Relaxed structures from a DFT study of an O vacancy near the interface of amorphous HfO2 on amorphous In3GaZn2O8

They can include metastable forms and reference structures, such as a clean host or a free molecule. Learned potentials proposed many of the starting structures, and made any amorphous part.

A periodic cell (Ga20Hf80In60O319Zn40), relaxed in HSE06:
519
Lattice="11 11 0 -11 11 0 0 0 26.6804" pbc="T T T"
O 4.329 5.757 0.301
In 1.728 9.214 0.261
O 4.325 16.796 0.337
In 1.706 20.264 0.303
O 5.032 11.026 0.504
O -5.922 11.084 0.526
O -7.536 8.298 0.734
O 3.487 8.267 0.707
Ga 0.817 4.074 0.76
Ga 0.823 15.1 0.782
In -1.375 1.821 0.947
O -0.517 5.381 0.899
In -1.371 12.853 0.957
O -0.479 16.451 0.99
O 0.41 7.763 1.112
Zn 5.094 12.873 1.101
Zn -5.857 12.962 1.146
O 0.348 18.865 1.139
O -3.967 5.288 1.431
Zn -4.104 7.349 1.41
Zn 6.86 7.326 1.355
O 7.371 9.71 1.442
O -3.962 16.299 1.387
O -3.58 9.723 1.494
O -2.188 18.397 1.499
O -2.155 7.364 1.567
In -1.434 20.412 1.695
In -1.39 9.409 1.794
O 0.601 2.577 1.912
In -6.039 9.526 1.91
In 4.889 9.506 1.933
O 0.714 10.197 1.884
In 1.935 11.92 1.895
In -9.075 11.956 1.946
O 0.644 13.572 1.91
O 1.923 5.061 1.971
O 1.894 16.102 2.016
In 3.67 6.507 2.093
In 3.644 17.537 2.118
O 0.711 21.192 2.076
In -2.097 5.266 2.351
Ga 0.741 6.465 2.413
Zn -3.744 11.443 2.41
Zn 7.227 11.401 2.369
O 9.254 11.371 2.45
O 3.579 13.144 2.432
O -7.422 13.175 2.429
Zn 5.936 15.112 2.45
In -2.126 16.352 2.412
Ga 0.669 17.515 2.426
O -1.73 11.426 2.494
O 6.457 13.266 2.526
O -4.533 13.303 2.599
O 5.389 7.619 2.748
O -1.774 14.245 2.735
Zn -4.86 15.224 2.734
O -1.821 3.198 2.758
O -5.619 7.619 2.761
O -7.778 10.449 2.86
O 3.138 10.398 2.896
Zn 3.027 3.825 3.273
O 2.13 7.365 3.259
Zn 3.02 14.812 3.256
O 2.094 18.375 3.273
O 4.6 16.031 3.434
O 4.563 5.054 3.458
O -5.203 10.691 3.585
O 5.778 10.669 3.577
O -0.509 5.977 3.651
In -9.238 9.31 3.733
In 1.546 9.261 3.685
O -0.674 17.3 3.688
Zn 4.218 11.826 3.844
Zn -6.71 11.902 3.822
O -0.744 9.084 3.876
In -0.002 3.311 4.004
Zn 7.807 13.425 3.977
Zn -3.143 13.5 4.032
In 0.031 14.222 3.982
O -3.473 16.23 4.057
O -3.108 5.617 4.234
O 0.627 1.254 4.319
O 0.687 12.2 4.316
In 9.982 10.955 4.508
In -1.064 11.079 4.548
In -1.555 18.997 4.595
In -5.23 6.564 4.657
In 5.747 6.56 4.651
In -1.77 7.38 4.669
O 1.83 14.979 4.736
O 1.848 3.939 4.776
O 7.359 8.011 4.856
O -3.725 8.084 4.884
O 8.06 11.655 4.916
O -2.979 11.682 4.955
In -4.368 9.923 5.348
In 6.651 9.865 5.313
O -7.545 12.258 5.478
O 3.483 12.281 5.513
O -1.193 3.691 5.637
O -1.224 14.662 5.556
O 3.812 6.896 5.674
O 1.844 9.312 5.74
O 7.08 14.079 5.676
O 3.824 17.872 5.675
O -9.119 9.258 5.766
O -3.932 14.071 5.765
Ga -2.954 15.683 5.805
Ga -2.908 4.647 5.852
In 2.599 5.242 6.214
In 2.597 16.216 6.216
O -4.681 5.496 6.349
O 4.756 9.669 6.322
In 1.547 12.035 6.268
In -9.483 12.171 6.255
O -6.256 9.671 6.356
O -4.673 16.551 6.364
Ga 3.342 8.457 6.514
O -0.356 10.986 6.544
O -1.1 7.898 6.551
Ga -7.622 8.416 6.555
O 10.686 11.022 6.56
O -1.023 18.991 6.585
Ga -6.767 11.375 6.905
Ga 4.286 11.371 6.914
In 7.653 12.394 6.914
Zn -5.485 14.584 6.899
Zn 5.522 14.566 6.878
Zn 0.319 9.131 6.989
In -3.392 12.407 6.984
Zn 0.401 20.194 7.065
O -3.555 10.342 7.218
O 7.453 10.329 7.178
O -5.461 12.537 7.409
O 5.595 12.544 7.392
O -2.15 16.315 7.367
O 3.84 4.253 7.494
O -2.193 5.296 7.457
O 1.02 5.5 7.478
O 3.843 15.229 7.486
O 1.022 16.461 7.48
In -0.444 14.937 7.613
In -0.431 3.968 7.666
O 0.858 2.267 7.932
Ga -1.852 7.027 7.944
O 2.762 11.246 7.915
O -8.282 11.281 7.913
O 0.853 13.213 7.898
Ga -1.83 18.037 7.889
O -1.922 2.292 8.06
O -1.91 13.295 8.064
Zn -4.623 6.03 8.171
O 2.802 8.096 8.242
Zn -4.631 17.065 8.178
O 2.803 19.09 8.272
In -0.695 11.558 8.57
In 10.311 11.572 8.582
O -3.464 7.537 8.74
O -3.434 18.541 8.723
O -4.659 15.084 8.811
O 6.338 15.065 8.81
O 0.477 9.744 8.871
O 0.515 20.777 8.933
Zn 1.475 6.701 8.978
Zn 1.459 17.678 8.979
In -3.971 9.639 9.099
In 7.056 9.644 9.079
O -0.589 7.002 9.291
O -0.589 18.005 9.267
Zn -5.588 12.303 9.417
Zn 5.439 12.311 9.409
Zn -8.864 12.932 9.372
Zn 2.13 12.919 9.352
In 4.312 4.463 9.543
In -8.353 9.791 9.541
In 2.615 9.763 9.533
In 4.308 15.445 9.536
O -5.993 10.371 9.587
O 5.046 10.375 9.562
In -2.975 3.332 9.744
O -1.966 10.025 9.74
O 9.052 10.03 9.73
O -3.71 12.239 9.707
O 7.305 12.234 9.731
In -2.976 14.347 9.741
O -0.972 4.22 9.791
O -5.738 6.405 9.821
O 5.273 6.42 9.83
O -0.973 15.224 9.764
O 3.991 13.434 9.88
O -7.007 13.456 9.897
O 2.664 5.643 10.249
O 2.66 16.62 10.238
Ga -0.5 8.783 10.264
Ga -0.487 19.775 10.267
O -0.572 1.191 10.528
O -0.581 12.182 10.518
O 1.329 8.019 10.719
O 2.311 11.432 10.734
O 1.319 18.972 10.732
Ga -1.209 5.887 10.778
O -8.668 11.448 10.758
Ga -1.198 16.887 10.756
In -4.01 7.031 10.989
In 7.011 7.041 10.985
In 3.774 7.168 11.14
In 3.754 18.162 11.116
O 1.647 2.956 11.191
O -2.998 5.251 11.166
O -4.36 9.051 11.163
O 6.667 9.059 11.159
In -2.484 11.571 11.246
O 1.646 13.945 11.173
O -2.989 16.256 11.161
O -1.843 7.645 11.323
In 8.53 11.563 11.257
O -1.826 18.645 11.318
O -7.435 9.127 11.537
O 3.589 9.14 11.52
Ga 5.181 10.117 11.524
In -0.391 3.019 11.589
Ga -5.84 10.109 11.555
In -0.394 14.016 11.566
O -2.485 2.691 11.771
Zn -10.238 11.369 11.848
Zn 0.754 11.37 11.846
O -2.491 13.693 11.757
In -7.432 12.914 11.933
In 3.561 12.899 11.915
O 4.041 4.059 12.119
In 2.031 4.773 12.109
O -0.206 9.673 12.085
O 4.039 15.045 12.11
In 2.028 15.762 12.101
O -0.194 20.672 12.087
O -0.13 5.221 12.167
O -5.571 11.87 12.223
O 5.428 11.869 12.217
O -0.131 16.208 12.154
O -5.612 6.737 12.539
O 5.407 6.741 12.544
In 1.307 8.306 12.791
In 1.317 19.3 12.79
Zn -2.962 4.195 12.904
Zn -2.954 15.2 12.898
O -2.943 10.691 13.024
O 8.069 10.687 13.034
In -1.893 8.785 13.076
In -1.88 19.78 13.077
O -0.168 1.503 13.16
O 2.599 6.587 13.166
O -0.175 12.509 13.152
O 2.59 17.569 13.174
Ga 4.976 5.091 13.275
Ga 4.962 16.084 13.27
O -8.373 12.007 13.575
O 2.619 11.996 13.557
O -5.799 9.847 13.67
O 5.21 9.85 13.671
O -4.606 15.091 13.802
O 6.386 15.094 13.803
O -0.315 7.479 13.859
O 1.234 14.919 13.945
O -0.308 18.473 13.858
O 1.229 3.927 13.954
Zn -5.14 8.034 13.981
Zn 5.874 8.043 13.98
O -3.279 7.734 14.098
O 7.731 7.73 14.094
Hf -4.64 11.411 14.212
Hf 6.362 11.413 14.21
Zn -7.629 10.362 14.337
Zn 3.379 10.36 14.328
O -1.809 4.585 14.417
Hf -0.037 5.569 14.371
O -1.802 15.581 14.412
Hf -0.028 16.563 14.363
O 2.233 8.764 14.646
O 2.235 19.762 14.647
Hf 1.193 2.026 14.687
Zn -1.211 11.733 14.695
Zn 9.792 11.727 14.702
Hf 1.194 13.022 14.68
O 4.319 5.302 15.009
O 4.316 16.298 15.008
O -5.786 12.925 15.098
O 5.212 12.924 15.097
Hf 3.131 6.997 15.345
Hf 3.127 17.991 15.343
O -10.504 10.949 15.398
O 0.492 10.948 15.39
O -2.925 11.46 15.388
O 8.075 11.462 15.391
Zn -2.717 6.721 15.577
Zn -2.707 17.721 15.576
O -0.553 2.441 15.666
O -6.113 7.974 15.678
O 4.891 7.978 15.672
O -0.55 13.439 15.664
O 1.48 5.915 15.816
Hf -5.175 14.9 15.774
Hf 5.819 14.901 15.775
O 1.483 16.899 15.816
O -5.136 10.765 16.184
O 5.866 10.769 16.186
O -8.536 13.378 16.235
O 2.464 13.374 16.229
O -0.991 16.948 16.244
O -0.998 5.951 16.25
O -7.877 10.714 16.295
O 3.122 10.717 16.285
Hf -1.745 3.863 16.438
O -4.056 5.457 16.39
O -3.515 13.813 16.391
O 7.481 13.814 16.392
Hf -1.739 14.863 16.433
O -4.049 16.455 16.386
Hf -9.626 9.738 16.685
Hf 1.373 9.743 16.678
Hf -6.659 12.216 16.846
Hf 4.341 12.214 16.846
O -3.362 7.945 17.069
O 7.642 7.944 17.065
Hf -5.194 8.938 17.204
Hf 5.811 8.937 17.2
O 2.48 7.833 17.26
Hf -3.217 11.925 17.317
Hf 7.782 11.925 17.318
O -6.335 14.395 17.341
O 4.659 14.396 17.343
O 2.467 18.827 17.253
O -0.208 8.297 17.383
O -0.209 19.294 17.385
O 0.136 4.122 17.6
Hf 0.64 6.422 17.638
O 0.141 15.121 17.596
Hf 0.645 17.42 17.634
O -1.534 10.697 17.67
O 9.466 10.697 17.675
Hf 2.015 3.323 17.912
Hf 2.021 14.323 17.905
O -1.754 2.094 18.241
O -2.366 4.669 18.217
O -1.752 13.092 18.241
O -2.359 15.668 18.211
Hf -1.961 8.821 18.346
O -5.059 12.275 18.323
O 5.941 12.278 18.327
Hf -3.916 17.027 18.35
Hf -1.961 19.819 18.347
Hf -3.921 6.03 18.354
O -5.691 7.402 18.442
O 5.31 7.399 18.434
O -6.504 9.903 18.535
O 4.494 9.903 18.525
O -3.782 10.033 18.528
O 7.217 10.031 18.523
O -9.714 10.681 18.481
O 1.287 10.688 18.473
O 2.178 5.193 18.708
O -7.638 12.897 18.681
O 3.361 12.896 18.679
O 2.182 16.19 18.711
O 0.898 2.146 19.127
O 0.899 13.151 19.127
Hf -0.517 0.581 19.231
Hf -0.514 11.582 19.227
O -5.017 15.813 19.328
O 5.975 15.818 19.329
Hf -0.952 3.696 19.435
Hf -7.365 8.164 19.421
Hf 3.623 8.16 19.397
Hf -5.76 14.001 19.443
Hf 5.237 14.005 19.45
Hf -0.944 14.693 19.431
O -0.314 5.898 19.504
O -2.658 7.206 19.505
O -0.304 16.895 19.504
O -2.649 18.198 19.496
O 1.512 7.743 19.758
O 1.524 18.743 19.768
O -0.98 9.507 19.997
Hf -5.105 10.71 20.037
Hf 5.889 10.708 20.028
O -0.982 20.5 20.004
Hf -8.508 11.694 20.094
Hf 2.495 11.696 20.095
O -4.175 13.44 20.507
O 6.827 13.461 20.51
Hf 1.528 5.801 20.63
Hf 1.537 16.797 20.635
O -1.171 1.961 20.699
O -2.287 4.524 20.732
O 3.629 6.567 20.65
O 2.715 9.735 20.746
O -6.49 12.044 20.73
O 4.515 12.053 20.728
O -1.168 12.959 20.701
O -2.286 15.514 20.723
O 3.634 17.564 20.663
O -8.284 9.739 20.763
O -5.939 9.041 20.919
O 5.065 9.04 20.908
O 0.481 4.011 21.035
O -10.369 11.205 21.007
O 0.636 11.208 21.005
O 0.483 15.012 21.039
Hf -1.701 6.364 21.142
O -6.702 14.694 21.146
Hf -1.691 17.353 21.136
Hf 0.705 9.096 21.194
O 4.304 14.704 21.162
Hf 0.71 20.091 21.198
O -3.689 10.64 21.4
O 7.318 10.649 21.377
O -8.707 12.94 21.722
O 2.298 12.948 21.719
O 0.104 7.002 21.88
O 0.114 17.995 21.884
Hf -3.516 14.497 21.987
Hf 7.481 14.512 21.994
Hf 0.31 2.167 22.08
O -2.951 7.628 22.116
Hf 0.314 13.164 22.079
O -2.952 18.617 22.091
Hf 4.39 5.499 22.223
Hf 4.392 16.511 22.244
O -4.591 5.233 22.401
O -4.591 16.219 22.381
O 2.253 5.653 22.527
O 2.257 16.65 22.541
Hf -7.1 9.169 22.619
Hf 3.897 9.153 22.599
Hf -2.792 9.54 22.689
Hf 8.212 9.531 22.651
Hf -6.853 13.159 22.654
Hf 4.149 13.17 22.659
O 1.961 8.577 22.823
O -0.774 9.425 22.807
O 1.964 19.583 22.841
O -0.77 20.401 22.8
O -2.141 5.376 23.081
O -6.796 11.064 23.136
O 4.184 11.055 23.117
O -2.137 16.373 23.065
O -4.813 13.374 23.247
O 6.191 13.378 23.25
O -2.1 2.633 23.261
O -6.212 7.396 23.284
O 4.786 7.376 23.266
O -2.11 13.629 23.27
O 4.021 4.056 23.626
O 0.581 0.693 23.73
O 0.606 11.701 23.728
O 4.039 15.069 23.651
O 0.425 3.26 23.824
Hf -3.73 6.603 23.812
Hf 1.342 6.879 23.815
O 0.414 14.265 23.823
Hf -3.735 17.594 23.792
Hf 1.35 17.879 23.826
O 7.269 8.662 24.244
O 8.62 10.924 24.225
O -3.714 8.657 24.293
O -2.374 10.93 24.259
Hf -1.281 4.226 24.548
Hf -1.294 15.237 24.547
O -7.809 12.839 24.576
O 3.204 12.853 24.573
Hf -0.478 10.278 24.697
Hf -3.47 12.722 24.666
Hf 7.544 12.71 24.65
Hf -0.49 21.251 24.683
O 3.752 9.209 24.838
O -0.071 5.926 24.905
O -7.235 9.239 24.868
O -4.852 11.199 24.924
O 6.126 11.219 24.919
O -0.048 16.91 24.928
O -5.24 5.838 25.022
O 5.768 5.809 24.993
O 2.799 6.313 25.033
O 2.816 17.335 25.048
O 0.585 8.523 25.241
Hf 1.16 1.904 25.268
Hf 4.113 11.13 25.254
Hf -6.854 11.155 25.292
Hf 1.162 12.942 25.264
O 0.583 19.512 25.258
O -2.561 17.272 25.45
O -2.97 3.521 25.46
O -2.587 6.259 25.491
O -2.971 14.53 25.465
Hf 3.834 4.32 25.595
Hf -6.513 7.421 25.603
Hf 4.485 7.384 25.569
Hf 3.847 15.359 25.619
Hf -3.693 9.939 26.098
Hf 7.265 9.917 26.052
O -0.133 0.538 26.223
O -0.418 3.107 26.205
O -1.694 9.178 26.238
O -0.162 11.624 26.191
O -0.41 14.183 26.232
O -1.722 20.174 26.191
O 2.144 3.517 26.285
Zn -4.24 4.688 26.302
O -5.737 14.14 26.321
O 2.158 14.545 26.301
Zn -4.295 15.639 26.318
Hf -0.977 18.123 26.349
Hf -0.975 7.121 26.366
O 5.262 14.216 26.428
O 6.035 8.309 26.532
O -8.623 11.29 26.542
O 2.367 11.283 26.486
O -4.969 8.348 26.605
O -3.042 11.995 26.618
O 7.962 11.977 26.591
